Relaxed structures: amorphous Fe64B28W8

A learned potential made each cell by melting and quenching, and DFT then relaxed it at 0 K.

A cell of the glass, with its volume free (28 B, 64 Fe and 8 W atoms), relaxed in r2SCAN:
100
Lattice="10.1199 0 0 0 10.1199 0 0 0 10.1199" pbc="T T T"
B 7.989 6.918 0.02
Fe 7.567 1.025 0.209
Fe 1.495 9.124 0.231
B 4.308 3.161 0.417
Fe 7.235 3.534 0.423
W 3.681 5.662 0.437
Fe 4.274 8.196 0.616
Fe 6.74 8.359 0.67
Fe 5.385 0.181 0.927
B 3.271 0.036 0.963
B 5.754 2.233 0.995
Fe 8.899 5.373 1.034
Fe 6.416 5.929 1.074
Fe 9.362 8.063 1.1
Fe 1.263 6.269 1.225
Fe 9.336 2.854 1.261
Fe 2.286 3.58 1.442
Fe 9.483 0.446 1.659
Fe 1.566 1.115 1.913
B 2.893 7.295 1.921
B 0.417 4.401 1.957
B 7.562 9.655 2.081
Fe 5.325 4.081 2.213
W 4.104 1.687 2.459
B 3.109 5.512 2.582
Fe 0.975 8.755 2.59
W 7.183 1.763 2.689
Fe 4.855 6.921 2.7
Fe 7.922 4.331 2.835
Fe 3.304 9.225 2.776
W 7.686 7.396 2.874
Fe 9.911 6.012 3.049
B 3.496 3.807 3.14
B 8.972 9.222 3.083
B 2.253 2.559 3.427
Fe 0.041 2.824 3.507
W 5.757 9.515 3.485
B 6.354 5.493 3.622
Fe 2.067 6.978 3.743
B 2.324 0.771 3.806
Fe 1.79 4.564 3.966
B 5.514 1.606 4.108
Fe 10.083 0.52 4.19
Fe 4.277 5.297 4.474
Fe 6.574 3.445 4.721
B 8.672 3.635 4.686
W 9.86 7.99 4.704
Fe 6.272 7.228 4.816
Fe 3.98 7.968 4.784
Fe 4.065 2.882 4.898
Fe 8.266 5.748 4.891
B 0.421 5.941 4.938
Fe 7.812 9.671 4.975
Fe 3.992 0.383 5.169
Fe 1.811 9.433 5.297
Fe 1.708 2.111 5.374
B 6.152 5.297 5.513
Fe 6.161 1.17 5.895
Fe 8.841 1.911 5.865
Fe 0.276 4.223 5.924
Fe 2.087 6.522 6.041
B 8.02 7.827 6.091
B 0.531 0.845 6.314
Fe 2.816 4.296 6.489
Fe 6.007 8.763 6.478
Fe 4.518 6.434 6.575
Fe 8.043 4.243 6.674
Fe 9.512 9.326 6.782
Fe 5.241 3.956 6.927
B 1.216 8.2 6.909
Fe 9.698 6.575 6.961
Fe 3.487 8.733 6.969
B 7.06 2.49 7.108
Fe 6.915 6.372 7.058
Fe 3.413 1.789 7.22
B 4.844 0.253 7.264
Fe 7.644 0.485 7.624
Fe 0.957 2.712 7.667
B 9.752 1.045 7.818
B 1.204 5.082 7.795
B 9.678 4.535 7.985
Fe 1.495 10.067 8.021
B 4.061 5.458 8.247
B 6.87 3.654 8.344
Fe 8.044 7.971 8.358
B 0.318 8.277 8.427
W 2.293 6.94 8.587
Fe 8.664 2.64 8.688
W 5.548 1.919 8.794
Fe 3.101 3.726 8.808
Fe 6.016 9.398 8.817
Fe 7.9 5.326 8.909
Fe 5.431 7.053 8.865
Fe 3.685 9.824 9.019
Fe 10.021 6.427 9.324
Fe 9.255 9.764 9.333
Fe 5.48 4.57 9.396
Fe 0.454 1.52 9.8
Fe 0.727 4.17 9.802
Fe 2.802 1.698 9.921

A cell of the glass, with its volume free (28 B, 64 Fe and 8 W atoms), relaxed in r2SCAN:
100
Lattice="10.1149 0 0 0 10.1149 0 0 0 10.1149" pbc="T T T"
Fe 2.269 1.56 0.105
Fe 8.329 9.009 0.146
B 6.445 0.062 0.187
Fe 0.776 5.091 0.408
Fe 9.565 1.129 0.601
Fe 6.708 7.012 0.647
Fe 2.823 9.263 0.595
Fe 4.546 5.655 0.902
W 6.8 4.457 1.121
Fe 9.022 6.294 1.135
Fe 4.147 2.761 1.236
B 6.386 9.01 1.399
Fe 4.79 0.342 1.528
B 8.431 2.541 1.659
Fe 0.68 7.934 1.686
Fe 1.051 2.841 1.759
Fe 4.862 7.878 1.927
Fe 1.088 0.242 1.989
B 2.793 7.31 1.967
Fe 7.403 0.604 2.058
Fe 2.568 5.001 2.125
B 2.903 1.304 2.26
B 0.448 5.535 2.384
Fe 7.916 8.189 2.449
B 9.284 9.798 2.358
Fe 8.874 4.308 2.612
B 7.557 6.095 2.57
B 5.789 6.008 2.66
Fe 6.808 2.705 2.947
B 2.878 3.006 3.013
Fe 4.792 4.146 3.034
W 3.039 9.209 3.302
B 6.749 4.753 3.504
Fe 3.937 6.54 3.619
Fe 4.543 1.62 3.674
W 9.277 1.766 3.698
Fe 1.584 6.774 3.653
Fe 5.753 9.5 3.737
W 9.311 6.618 3.974
W 0.95 4.082 4.064
Fe 0.436 9.076 4.107
Fe 8.225 9.578 4.233
W 1.859 1.448 4.325
Fe 6.7 7.228 4.311
B 6.957 1.222 4.42
Fe 3.441 3.735 4.887
W 8.259 4.148 5.029
B 2.36 7.929 5.015
B 4.101 0.042 5.063
Fe 5.959 3.042 5.225
Fe 5.359 5.412 5.205
B 5.606 0.825 5.532
Fe 4.453 7.995 5.466
B 8.974 8.332 5.618
Fe 2.761 5.994 5.679
B 8.169 1.962 5.804
Fe 0.177 5.356 6.023
Fe 2.348 9.631 6.026
Fe 0.187 2.732 6.102
Fe 6.993 8.902 6.177
Fe 9.762 0.195 6.276
Fe 3.783 1.724 6.3
B 1.847 4.205 6.338
Fe 0.718 7.684 6.317
Fe 8.181 6.438 6.409
B 6.152 6.979 6.35
B 1.515 1.256 6.679
Fe 3.996 4.143 7.164
Fe 4.831 9.617 7.201
Fe 6.337 5.001 7.343
B 8.274 1.37 7.494
W 6.115 2.171 7.483
Fe 8.369 3.496 7.515
Fe 4.478 6.753 7.57
B 9.919 6.379 7.692
Fe 2.001 2.875 7.839
Fe 8.951 8.291 7.804
Fe 2.12 5.741 7.949
Fe 2.622 8.211 7.991
Fe 2.754 0.485 8.227
Fe 0.26 4.404 8.237
Fe 6.664 7.536 8.305
Fe 0.075 1.743 8.354
B 3.821 2.421 8.45
Fe 6.978 10.015 8.371
B 8.982 0.144 8.539
B 7.125 3.964 9.038
B 4.138 5.378 8.956
Fe 8.337 5.829 9.031
B 5.998 5.616 9.336
Fe 0.721 9.566 9.273
Fe 4.874 1.013 9.384
Fe 5.165 3.646 9.377
Fe 0.451 7.223 9.397
Fe 4.905 8.59 9.584
B 0.859 3.023 9.747
Fe 2.786 4.054 9.789
Fe 7.086 2.032 10.113
Fe 9.002 3.616 10.108
Fe 2.749 6.816 10.066

A cell of the glass, with its volume free (28 B, 64 Fe and 8 W atoms), relaxed in r2SCAN:
100
Lattice="10.0841 0 0 0 10.0841 0 0 0 10.0841" pbc="T T T"
Fe 3.525 1.453 0.186
B 7.398 3.187 0.188
Fe 4.145 8.45 0.232
W 6.861 7.235 0.398
B 1.329 0.36 0.57
W 0.976 5.308 0.787
B 8.831 2.708 1.012
Fe 8.483 4.869 0.966
B 5.082 5.537 1.06
Fe 1.302 8.335 1.087
Fe 8.35 9.205 1.249
B 5.286 1.237 1.342
B 2.775 9.851 1.267
Fe 3.106 6.282 1.482
B 1.831 1.509 1.742
Fe 7.286 1.465 1.674
Fe 9.766 0.943 1.789
Fe 5.42 3.263 1.811
Fe 2.803 3.358 1.829
Fe 9.162 6.902 1.947
Fe 0.333 3.252 2.115
W 5.765 9.386 2.356
Fe 6.776 5.325 2.508
Fe 5.133 7.013 2.495
Fe 3.704 1.061 2.655
Fe 3.378 8.513 2.692
B 9.9 5.122 2.774
Fe 8.012 3.334 2.995
Fe 4.252 4.936 3.113
Fe 1.238 7.109 3.1
B 7.794 10.038 3.143
Fe 1.539 9.917 3.2
Fe 1.896 4.824 3.539
Fe 9.578 8.888 3.459
W 7.379 7.677 3.57
Fe 1.725 2.185 3.724
B 3.968 2.822 3.708
B 3.207 6.69 3.753
W 5.988 1.49 3.956
B 4.367 9.807 4.108
Fe 9.176 1.409 4.161
B 5.893 6.019 4.394
Fe 9.333 6.202 4.394
Fe 0.012 3.756 4.716
Fe 5.53 3.927 4.677
Fe 4.961 7.87 4.725
B 7.414 5.337 4.862
B 0.681 7.909 4.918
Fe 2.679 8.436 5.077
Fe 7.853 9.713 5.227
W 3.25 1.06 5.41
Fe 7.658 3.261 5.399
Fe 2.704 3.598 5.509
Fe 4.01 5.88 5.527
B 0.961 2.024 5.627
B 9.195 8.107 5.574
Fe 0.552 9.965 5.559
W 1.444 6.016 5.802
B 7.092 1.398 5.912
Fe 5.55 9.815 5.946
Fe 7.352 7.179 6.215
B 4.399 4.075 6.549
Fe 8.948 4.916 6.473
Fe 9.134 1.648 6.632
Fe 5.361 2.283 6.646
Fe 6.191 5.029 6.78
B 5.303 6.956 6.852
B 2.529 9.592 6.883
Fe 0.887 3.486 7.222
B 9.214 7.033 7.257
Fe 3.489 7.803 7.275
Fe 0.989 8.209 7.264
Fe 8.77 9.145 7.376
Fe 1.513 1.117 7.476
Fe 3.038 5.157 7.643
Fe 6.928 0.564 7.77
Fe 7.379 3.168 7.889
Fe 3.277 2.702 7.975
Fe 4.248 0.352 8.058
Fe 0.561 5.735 8.083
B 5.03 3.898 8.213
B 6.426 6.497 8.212
Fe 5.847 8.503 8.184
B 7.766 7.584 8.31
B 9.99 1.932 8.451
Fe 8.181 5.559 8.591
B 1.751 4.275 9.013
Fe 4.592 6.384 9.065
Fe 2.261 9.406 9.088
Fe 9.514 3.76 9.228
Fe 10.066 10.059 9.243
Fe 2.238 6.88 9.317
B 7.853 9.118 9.268
Fe 5.644 2.231 9.432
Fe 8.266 1.396 9.502
W 9.6 7.516 9.585
Fe 6.249 4.715 9.693
Fe 1.316 2.402 9.888
Fe 3.685 4.27 9.97
Fe 6.116 10.004 10.016

A cell of the glass, with its volume free (28 B, 64 Fe and 8 W atoms), relaxed in r2SCAN:
100
Lattice="10.1203 0 0 0 10.1203 0 0 0 10.1203" pbc="T T T"
Fe 2.401 5.362 0.041
B 4.567 4.676 0.129
Fe 0.517 0.109 0.221
Fe 2.75 1.346 0.195
Fe 9.146 2.073 0.345
B 7.141 2.882 0.27
Fe 6.699 4.983 0.385
Fe 8.884 6.358 0.357
B 4.779 0.542 0.565
B 2.325 3.38 0.555
W 1.074 7.561 0.649
Fe 6.968 0.822 0.86
B 0.993 2.232 0.893
Fe 4.521 6.639 0.872
Fe 5.818 8.846 0.948
Fe 3.265 9.092 0.879
W 4.944 2.723 1.011
Fe 8.382 8.689 0.997
Fe 0.117 4.48 1.134
B 3.547 4.546 1.612
B 0.134 9.019 2.04
B 8.268 5.26 2.075
B 9.98 2.472 2.231
Fe 6.992 6.978 2.161
W 7.817 3.144 2.445
Fe 8.838 0.466 2.453
Fe 1.177 0.688 2.517
Fe 5.761 4.926 2.481
Fe 1.866 5.831 2.456
Fe 5.061 0.619 2.647
Fe 1.909 3.04 2.607
Fe 9.617 6.842 2.745
Fe 4.555 7.855 2.849
B 3.837 5.718 2.941
Fe 1.988 8.23 3.001
B 5.674 2.648 3.098
Fe 6.904 9.185 3.226
Fe 3.957 3.641 3.444
Fe 10.045 4.317 3.601
W 3.083 0.174 3.891
Fe 7.738 5.444 4.141
Fe 0.025 9.043 4.129
Fe 6.901 1.33 4.177
Fe 9.709 1.825 4.205
B 3.125 6.867 4.158
B 6.473 7.382 4.355
B 8.473 0.016 4.526
Fe 5.041 5.854 4.546
Fe 2.448 4.849 4.652
Fe 0.979 6.686 4.746
Fe 6.311 3.675 4.808
Fe 4.579 2.072 4.927
B 8.415 3.313 4.87
B 5.238 0.164 4.988
W 2.025 2.385 5.148
Fe 8.474 7.515 5.094
Fe 4.691 8.303 5.117
Fe 2.311 8.415 5.692
Fe 6.899 9.239 5.733
Fe 9.518 5.2 5.774
Fe 0.799 0.277 5.89
B 8.961 9.44 6.097
Fe 8.157 1.331 6.206
Fe 3.503 6.346 6.272
Fe 6.522 6.356 6.348
Fe 3.459 0.294 6.389
Fe 9.944 2.751 6.588
Fe 4.806 4.248 6.606
B 3.652 2.516 6.803
Fe 0.053 7.939 6.758
B 5.282 9.743 6.783
Fe 7.617 3.85 6.864
Fe 1.701 4.333 6.946
Fe 5.799 1.611 6.978
B 8.063 8.189 7.138
B 1.815 6.929 7.226
Fe 4.948 7.907 7.421
B 9.809 4.479 7.701
Fe 8.524 6.219 7.723
W 1.934 1.589 7.895
Fe 9.613 0.45 7.952
B 2.745 5.651 8.102
B 6.761 5.208 8.257
W 1.687 9.101 8.276
B 4.192 1.872 8.427
W 6.842 9.532 8.503
Fe 7.729 1.863 8.596
Fe 4.816 5.837 8.628
Fe 0.61 6.072 8.664
Fe 5.823 3.424 8.778
Fe 3.32 3.658 8.791
Fe 4.173 9.945 8.757
Fe 9.264 8.364 8.947
Fe 3.039 7.41 9.052
Fe 0.739 3.329 9.154
Fe 8.479 4.174 9.206
B 5.664 1.314 9.286
Fe 6.884 7.105 9.336
B 4.972 8.031 9.425
B 8.588 0.185 9.754
